Relaxed surfaces of CsNaCa2Re2O10 (P4/nmm)

Miller indices refer to the conventional cell with roughly a = 5.5 Å, c = 18.4 Å. A slab's termination, or an adsorbate's site, needn't be the most stable one. Unless it was free, the lattice is the bulk crystal's, which may come from another functional.

A (001) slab (4 Ca, 2 Cs, 2 Na, 20 O and 4 Re atoms), relaxed in PBEsol:
32
Lattice="5.5451 0 0 0 5.5451 0 0 0 32.1057" pbc="T T F"
O 4.159 4.159 8.194
Cs 1.386 1.386 8.573
Re 4.159 4.159 9.929
O 2.918 2.918 10.468
O 5.399 2.918 10.468
O 2.918 5.399 10.468
O 5.399 5.399 10.468
Ca 4.159 1.386 11.874
Ca 1.386 4.159 11.874
O 0.143 0.143 13.273
O 2.63 0.143 13.273
O 0.143 2.63 13.273
O 2.63 2.63 13.273
Re 1.386 1.386 13.813
Na 4.159 4.159 14.285
O 1.386 1.386 15.536
O 4.159 4.159 16.569
Na 1.386 1.386 17.82
Re 4.159 4.159 18.293
O 2.915 2.915 18.833
O 5.402 2.915 18.833
O 2.915 5.402 18.833
O 5.402 5.402 18.833
Ca 4.159 1.386 20.232
Ca 1.386 4.159 20.232
O 0.146 0.146 21.638
O 2.627 0.146 21.638
O 0.146 2.627 21.638
O 2.627 2.627 21.638
Re 1.386 1.386 22.177
Cs 4.159 4.159 23.533
O 1.386 1.386 23.912

A (102) slab (12 Ca, 6 Cs, 6 Na, 60 O and 12 Re atoms), relaxed in PBEsol:
96
Lattice="5.5451 0 0 0 21.5164 0 0 0 30.0812" pbc="T T F"
O 0.113 12.498 8.387
O 2.66 12.498 8.387
Cs 4.159 14.985 8.567
Na 4.159 4.191 8.9
O 0.113 2.499 9.054
O 2.66 2.499 9.054
Ca 4.159 10.907 9.165
O 4.159 6.375 9.278
O 2.931 8.967 9.549
O 5.386 8.967 9.549
Ca 4.159 0.819 9.662
Re 1.386 12.541 9.664
O 4.159 17.73 9.766
O 2.926 20.362 9.937
O 5.392 20.362 9.937
Re 1.386 2.419 10.35
Re 4.159 7.81 10.259
O 1.386 14.194 10.253
O 0.173 11.569 10.689
O 2.599 11.569 10.689
Re 4.159 19.225 10.664
O 1.386 3.969 11.118
O 0.16 1.353 11.254
O 2.612 1.353 11.254
Ca 1.386 9.463 11.252
O 2.914 7.564 11.591
O 5.403 7.564 11.591
Ca 1.386 20.818 11.722
O 2.927 19.01 12.014
O 5.391 19.01 12.014
Cs 1.386 16.601 12.282
Na 1.386 5.925 12.371
Cs 4.159 12.205 13.047
Na 4.159 1.358 13.08
O 0.149 9.79 13.309
O 2.623 9.79 13.309
Ca 4.159 7.953 13.624
O 0.142 21.21 13.775
O 2.63 21.21 13.775
O 4.159 3.398 14.065
Ca 4.159 19.371 14.061
O 2.914 5.978 14.192
O 5.403 5.978 14.192
O 4.159 14.787 14.533
Re 1.386 9.603 14.648
O 2.918 17.378 14.651
O 5.399 17.378 14.651
Re 4.159 4.867 14.968
Re 1.386 21.017 15.113
O 0.146 8.507 15.43
O 2.627 8.507 15.43
Re 4.159 16.281 15.433
O 1.386 11.097 15.549
O 0.142 19.907 15.889
O 2.631 19.907 15.889
O 1.386 0.97 16.017
Ca 1.386 6.514 16.02
O 2.915 4.675 16.306
O 5.403 4.675 16.306
Ca 1.386 17.931 16.458
O 2.922 16.094 16.773
O 5.396 16.094 16.773
Na 1.386 3.01 17.001
Cs 1.386 13.679 17.034
Na 4.159 19.959 17.711
Cs 4.159 9.284 17.799
O 0.154 6.874 18.067
O 2.618 6.874 18.067
Ca 4.159 5.067 18.359
O 0.142 18.32 18.49
O 2.631 18.32 18.49
O 2.933 3.015 18.827
O 5.385 3.015 18.827
Ca 4.159 16.421 18.829
O 4.159 0.4 18.963
Re 1.386 6.659 19.418
O 2.946 14.316 19.392
O 5.372 14.316 19.392
Re 4.159 1.949 19.731
O 4.159 11.691 19.829
Re 1.386 18.075 19.822
O 0.153 5.522 20.145
O 2.619 5.522 20.145
O 1.386 8.154 20.316
Ca 1.386 3.549 20.419
Re 4.159 13.344 20.417
O 0.159 16.917 20.532
O 2.614 16.917 20.532
O 1.386 19.509 20.803
Ca 1.386 14.977 20.917
O 2.885 1.869 21.027
O 5.432 1.869 21.027
Na 1.386 0.177 21.181
Cs 1.386 10.899 21.514
O 2.885 13.387 21.694
O 5.432 13.387 21.694

A (112) slab (12 Ca, 6 Cs, 6 Na, 60 O and 12 Re atoms), relaxed in PBEsol with the first 38 atoms held:
96
Lattice="7.8419 0 0 0 20.0365 0 0 0 29.6677" pbc="T T F"
Re 3.921 19.053 12.439
O 2.17 19.549 12.65
O 5.672 19.549 12.65
O 2.17 11.316 13.409
O 5.672 11.316 13.409
Re 3.921 11.812 13.62
O 1.759 2.092 13.747
O 6.083 2.092 13.747
O 0 8.049 13.931
Re 0 2.588 13.958
Na 3.921 3.021 14.142
Cs 0 13.097 14.167
O 3.921 7.891 14.302
O 3.921 13.417 14.303
O 3.921 18.864 14.261
O 0 4.174 14.633
O 0 18.7 14.647
Ca 1.96 9.257 14.664
Ca 5.881 9.257 14.664
Ca 1.96 0.037 15.004
Ca 5.881 0.037 15.004
O 3.921 5.12 15.035
O 3.921 10.631 15.021
O 0 1.403 15.365
O 0 10.467 15.406
O 0 15.914 15.365
Na 0 6.274 15.526
Cs 3.921 16.234 15.501
O 3.921 1.245 15.737
Re 3.921 6.706 15.71
O 2.162 7.203 15.921
O 5.68 7.203 15.921
Re 0 17.518 16.047
O 1.751 18.015 16.258
O 6.091 18.015 16.258
O 1.751 9.782 17.018
O 6.091 9.782 17.018
Re 0 10.278 17.229
O 3.921 4.969 8.768
O 0 14.849 9.045
O 1.589 12.903 9.825
O 6.253 12.903 9.825
O 2.255 3.486 10.09
O 5.587 3.486 10.09
Cs 3.921 14.609 10.076
Re 3.921 4.206 10.318
Re 0 13.625 10.292
Na 0 4.424 10.49
O 0 9.461 10.719
O 3.921 0.196 11.031
Ca 1.753 11.001 11.195
Ca 6.089 11.001 11.195
O 3.921 5.592 11.367
O 0 6.666 11.396
Ca 2.173 1.73 11.531
Ca 5.669 1.73 11.531
O 0 12.138 11.625
O 0 14.739 11.665
O 3.921 11.849 11.755
O 3.921 17.442 11.785
O 3.921 2.927 11.899
Cs 0 17.578 11.935
O 0 2.629 12.094
Na 3.921 7.629 12.084
Re 0 8.247 12.088
O 1.779 8.734 12.281
O 6.063 8.734 12.281
O 2.142 0.56 17.387
O 5.7 0.56 17.387
Re 3.921 1.047 17.58
Na 0 1.665 17.584
O 3.921 6.666 17.574
Cs 3.921 11.753 17.733
O 0 6.367 17.769
O 0 11.889 17.882
O 0 17.482 17.912
O 3.921 14.592 18.003
O 3.921 17.193 18.043
Ca 1.748 7.564 18.137
Ca 6.094 7.564 18.137
O 3.921 2.629 18.272
O 0 3.702 18.301
Ca 2.168 18.33 18.472
Ca 5.674 18.33 18.472
O 0 9.098 18.637
O 3.921 19.87 18.949
Na 3.921 4.87 19.178
Re 0 5.088 19.35
Re 3.921 15.706 19.376
O 1.666 5.808 19.577
O 6.176 5.808 19.577
Cs 0 14.722 19.591
O 2.332 16.428 19.842
O 5.51 16.428 19.842
O 3.921 14.482 20.623
O 0 4.326 20.9

A (113) slab (16 Ca, 8 Cs, 8 Na, 80 O and 16 Re atoms), relaxed in PBEsol with the first 70 atoms held:
128
Lattice="7.8419 0 0 3.9209 21.8708 0 0 0 32.2495" pbc="T T F"
O 2.162 9.059 12.66
O 5.68 9.059 12.66
O 7.842 12.363 12.691
O 3.921 20.834 12.947
O 2.162 2.268 12.978
O 5.68 2.268 12.978
Re 3.921 2.723 13.269
O 7.842 20.609 13.301
Na 7.842 3.119 13.521
O 7.842 17.742 13.549
Cs 3.921 18.035 13.736
Ca 1.96 0.034 13.879
Ca 5.881 0.034 13.879
O 3.921 8.113 14.143
O 3.921 4.176 14.195
O 6.091 11.421 14.167
O 9.593 11.421 14.167
O 3.921 1.322 14.461
O 7.842 7.896 14.483
Re 7.842 11.876 14.457
Re 7.842 19.212 14.487
O 7.842 5.042 14.748
O 7.842 1.105 14.801
O 6.091 19.667 14.777
O 9.593 19.667 14.777
Ca 1.96 9.184 15.065
Ca 5.881 9.184 15.065
Cs 3.921 13.053 15.208
Na 3.921 6.099 15.422
O 7.842 13.347 15.395
O 7.842 10.48 15.643
Re 7.842 6.495 15.675
O 1.759 6.95 15.966
O 6.083 6.95 15.966
O 3.921 10.254 15.997
O 1.759 0.159 16.284
O 6.083 0.159 16.284
O 7.842 18.726 16.253
Re 7.842 0.614 16.574
O 3.921 18.5 16.606
Na 3.921 1.01 16.827
O 3.921 15.633 16.854
Cs 7.842 15.927 17.041
Ca 5.881 19.796 17.184
Ca 9.802 19.796 17.184
O 7.842 6.004 17.448
O 7.842 2.067 17.501
O 2.17 9.313 17.473
O 5.672 9.313 17.473
O 3.921 5.787 17.788
Re 3.921 9.767 17.763
Re 3.921 17.104 17.792
O 3.921 21.084 17.767
O 3.921 2.934 18.054
O 5.672 17.558 18.082
O 10.012 17.558 18.082
O 7.842 20.867 18.107
Ca 1.96 7.075 18.371
Ca 5.881 7.075 18.371
Cs 7.842 10.944 18.514
Na 7.842 3.99 18.728
O 3.921 11.238 18.701
O 3.921 8.371 18.949
Re 3.921 4.387 18.981
O 2.162 4.841 19.271
O 5.68 4.841 19.271
O 7.842 8.145 19.302
O 3.921 16.617 19.558
O 6.083 19.921 19.589
O 9.601 19.921 19.589
O 7.842 5.865 8.446
O 1.674 4.26 9.59
O 6.168 4.26 9.59
Re 7.842 4.932 9.899
O 7.842 0.883 9.993
Na 3.921 5.118 10.145
O 3.921 15.512 10.226
O 3.921 19.883 10.264
Cs 7.842 20.04 10.554
Ca 1.747 2.307 10.736
Ca 6.095 2.307 10.736
O 5.524 13.541 10.861
O 10.159 13.541 10.861
O 7.842 6.181 11.106
O 3.921 10.036 11.214
Re 3.921 21.347 11.173
O 7.842 3.443 11.287
O 3.921 3.079 11.439
O 3.921 7.163 11.412
Re 3.921 14.205 11.377
O 5.696 21.799 11.443
O 9.988 21.799 11.443
Cs 7.842 15.11 11.617
Ca 2.181 11.489 11.942
Ca 5.661 11.489 11.942
Na 7.842 7.997 12.271
Re 3.921 8.607 12.36
O 3.921 12.558 12.532
O 3.921 15.168 12.85
O 7.842 13.812 19.4
O 7.842 16.422 19.717
Re 7.842 20.373 19.889
Na 3.921 20.983 19.978
Ca 6.102 17.491 20.307
Ca 9.582 17.491 20.307
Cs 3.921 13.87 20.633
O 3.921 4.03 20.81
O 1.775 7.181 20.807
O 6.067 7.181 20.807
O 7.842 21.817 20.838
Re 7.842 14.775 20.873
O 7.842 3.666 20.962
O 7.842 18.943 21.035
O 7.842 0.928 21.144
Re 7.842 7.633 21.077
O 6.238 15.439 21.388
O 9.445 15.439 21.388
Ca 1.747 4.803 21.514
Ca 6.095 4.803 21.514
Cs 3.921 8.94 21.695
O 7.842 9.097 21.985
O 7.842 13.468 22.024
Na 3.921 1.991 22.105
O 7.842 6.226 22.257
Re 7.842 2.177 22.351
O 1.674 2.849 22.66
O 6.168 2.849 22.66
O 7.842 1.244 23.803

A (110) slab (12 Ca, 6 Cs, 6 Na, 60 O and 12 Re atoms), relaxed in PBEsol with the first 52 atoms held:
96
Lattice="7.8419 0 0 0 18.4382 0 0 0 31.6525" pbc="T T F"
O 0 1.356 13.862
Cs 3.921 1.704 13.862
Re 0 3.1 13.862
O 1.751 3.64 13.862
O 6.091 3.64 13.862
O 2.162 6.442 13.862
O 5.68 6.442 13.862
Re 3.921 6.981 13.862
Na 0 7.452 13.862
O 3.921 8.705 13.862
O 0 9.733 13.862
Na 3.921 10.986 13.862
Re 0 11.457 13.862
O 1.759 11.996 13.862
O 6.083 11.996 13.862
O 2.17 14.798 13.862
O 5.672 14.798 13.862
Re 3.921 15.338 13.862
Cs 0 16.734 13.862
O 3.921 17.082 13.862
O 0 3.64 15.613
O 3.921 6.442 15.621
O 0 11.996 15.621
O 3.921 14.798 15.613
Ca 1.96 5.043 15.822
Ca 5.881 5.043 15.822
Ca 1.96 13.395 15.822
Ca 5.881 13.395 15.822
O 3.921 3.64 16.032
O 0 6.442 16.024
O 3.921 11.996 16.024
O 0 14.798 16.032
O 3.921 1.356 17.783
Cs 0 1.704 17.783
Re 3.921 3.1 17.783
O 2.17 3.64 17.783
O 5.672 3.64 17.783
O 1.759 6.442 17.783
O 6.083 6.442 17.783
Re 0 6.981 17.783
Na 3.921 7.452 17.783
O 0 8.705 17.783
O 3.921 9.733 17.783
Na 0 10.986 17.783
Re 3.921 11.457 17.783
O 2.162 11.996 17.783
O 5.68 11.996 17.783
O 1.751 14.798 17.783
O 6.091 14.798 17.783
Re 0 15.338 17.783
Cs 3.921 16.734 17.783
O 0 17.082 17.783
O 3.921 2.025 8.432
O 0 16.413 8.432
Cs 0 1.626 9.598
Cs 3.921 16.812 9.598
O 2.328 3.485 9.939
O 5.514 3.485 9.939
O 1.593 14.953 9.939
O 6.249 14.953 9.939
Re 3.921 2.643 10.062
Re 0 15.795 10.062
O 3.921 1.088 10.889
O 0 17.35 10.889
O 3.921 3.521 11.884
Ca 2.183 4.729 11.916
Ca 5.659 4.729 11.916
Ca 1.738 13.709 11.916
Ca 6.104 13.709 11.916
O 0 14.917 11.884
O 0 3.807 12.137
O 3.921 6.396 12.121
O 0 12.042 12.121
O 3.921 14.631 12.137
O 3.921 3.652 19.53
O 0 6.281 19.507
O 3.921 12.157 19.507
O 0 14.786 19.53
Ca 2.181 5.306 19.713
Ca 5.661 5.306 19.713
Ca 1.74 13.132 19.713
Ca 6.102 13.132 19.713
O 3.921 6.538 19.797
O 0 11.9 19.797
O 3.921 8.844 21.298
O 0 9.594 21.298
O 2.262 6.399 21.687
O 5.579 6.399 21.687
Na 0 7.375 21.714
Na 3.921 11.063 21.714
O 1.659 12.039 21.687
O 6.183 12.039 21.687
Re 3.921 7.168 21.757
Re 0 11.27 21.757
O 3.921 7.284 23.474
O 0 11.154 23.474

A (110) slab (20 Ca, 10 Cs, 10 Na, 100 O and 20 Re atoms), relaxed in PBEsol with the first 52 atoms held:
160
Lattice="7.8419 0 0 0 18.4382 0 0 0 39.4944" pbc="T T F"
O 3.921 1.356 17.783
Cs 0 1.704 17.783
Re 3.921 3.1 17.783
O 2.17 3.64 17.783
O 5.672 3.64 17.783
O 1.759 6.442 17.783
O 6.083 6.442 17.783
Re 0 6.981 17.783
Na 3.921 7.452 17.783
O 0 8.705 17.783
O 3.921 9.733 17.783
Na 0 10.986 17.783
Re 3.921 11.457 17.783
O 2.162 11.996 17.783
O 5.68 11.996 17.783
O 1.751 14.798 17.783
O 6.091 14.798 17.783
Re 0 15.338 17.783
Cs 3.921 16.734 17.783
O 0 17.082 17.783
O 3.921 3.64 19.534
O 0 6.442 19.542
O 3.921 11.996 19.542
O 0 14.798 19.534
Ca 1.96 5.043 19.743
Ca 5.881 5.043 19.743
Ca 1.96 13.395 19.743
Ca 5.881 13.395 19.743
O 3.921 6.442 19.945
O 0 11.996 19.945
O 0 3.64 19.953
O 3.921 14.798 19.953
O 0 1.356 21.704
Cs 3.921 1.704 21.704
Re 0 3.1 21.704
O 1.751 3.64 21.704
O 6.091 3.64 21.704
O 2.162 6.442 21.704
O 5.68 6.442 21.704
Re 3.921 6.981 21.704
Na 0 7.452 21.704
O 3.921 8.705 21.704
O 0 9.733 21.704
Na 3.921 10.986 21.704
Re 0 11.457 21.704
O 1.759 11.996 21.704
O 6.083 11.996 21.704
O 2.17 14.798 21.704
O 5.672 14.798 21.704
Re 3.921 15.338 21.704
Cs 0 16.734 21.704
O 3.921 17.082 21.704
O 3.921 1.597 8.655
O 0 16.841 8.655
Cs 0 1.416 9.334
Cs 3.921 17.022 9.334
O 2.337 3.204 10.033
O 5.505 3.204 10.033
O 1.584 15.234 10.033
O 6.258 15.234 10.033
Re 3.921 2.365 10.241
Re 0 16.074 10.241
O 3.921 0.855 11.15
O 0 17.583 11.15
Ca 2.193 4.583 11.94
Ca 5.649 4.583 11.94
Ca 1.728 13.855 11.94
Ca 6.114 13.855 11.94
O 3.921 3.321 11.99
O 3.921 6.198 11.997
O 0 12.241 11.997
O 0 15.117 11.99
O 0 3.943 12.255
O 3.921 14.496 12.255
O 3.921 8.642 13.553
O 0 9.796 13.553
O 2.139 6.422 13.714
O 5.703 6.422 13.714
Re 3.921 6.916 13.682
Re 0 11.523 13.682
O 1.782 12.016 13.714
O 6.059 12.016 13.714
O 0 1.449 13.925
Re 0 3.179 13.944
Re 3.921 15.259 13.944
O 3.921 16.989 13.925
Cs 3.921 1.489 14.017
O 1.786 3.579 13.967
O 6.056 3.579 13.967
Na 0 7.539 13.998
Na 3.921 10.899 13.998
O 2.135 14.859 13.967
O 5.707 14.859 13.967
Cs 0 16.949 14.017
O 3.921 6.478 15.473
O 0 11.961 15.473
O 0 3.758 15.673
O 3.921 14.68 15.673
Ca 1.993 5.066 15.808
Ca 5.849 5.066 15.808
Ca 1.928 13.372 15.808
Ca 5.914 13.372 15.808
O 0 6.49 16.013
O 3.921 11.948 16.013
O 3.921 3.691 16.054
O 0 14.747 16.054
O 3.921 6.415 23.449
O 0 12.023 23.449
O 0 3.592 23.467
O 3.921 14.846 23.467
Ca 1.997 5.002 23.67
Ca 5.845 5.002 23.67
Ca 1.924 13.436 23.67
Ca 5.917 13.436 23.67
O 0 6.343 23.807
O 3.921 12.095 23.807
O 3.921 3.609 23.985
O 0 14.829 23.985
O 1.789 6.481 25.523
O 6.053 6.481 25.523
O 2.132 11.957 25.523
O 5.71 11.957 25.523
Cs 0 1.686 25.621
Re 0 6.891 25.553
Na 3.921 7.583 25.579
O 0 8.606 25.632
O 3.921 9.832 25.632
Na 0 10.856 25.579
Re 3.921 11.548 25.553
Cs 3.921 16.753 25.621
O 2.158 3.628 25.732
O 5.684 3.628 25.732
O 1.763 14.81 25.732
O 6.079 14.81 25.732
O 3.921 1.35 25.751
Re 3.921 3.093 25.756
Re 0 15.345 25.756
O 0 17.088 25.751
O 0 6.111 27.241
O 3.921 12.327 27.241
O 3.921 3.674 27.48
Ca 2.186 5.344 27.511
Ca 5.655 5.344 27.511
Ca 1.735 13.094 27.511
Ca 6.107 13.094 27.511
O 0 14.764 27.48
O 3.921 6.593 27.576
O 0 11.845 27.576
O 3.921 8.903 29.056
O 0 9.535 29.056
O 2.26 6.462 29.469
O 5.582 6.462 29.469
Re 3.921 7.231 29.526
Re 0 11.207 29.526
O 1.661 11.976 29.469
O 6.181 11.976 29.469
Na 0 7.345 29.553
Na 3.921 11.093 29.553
O 3.921 7.36 31.243
O 0 11.078 31.243
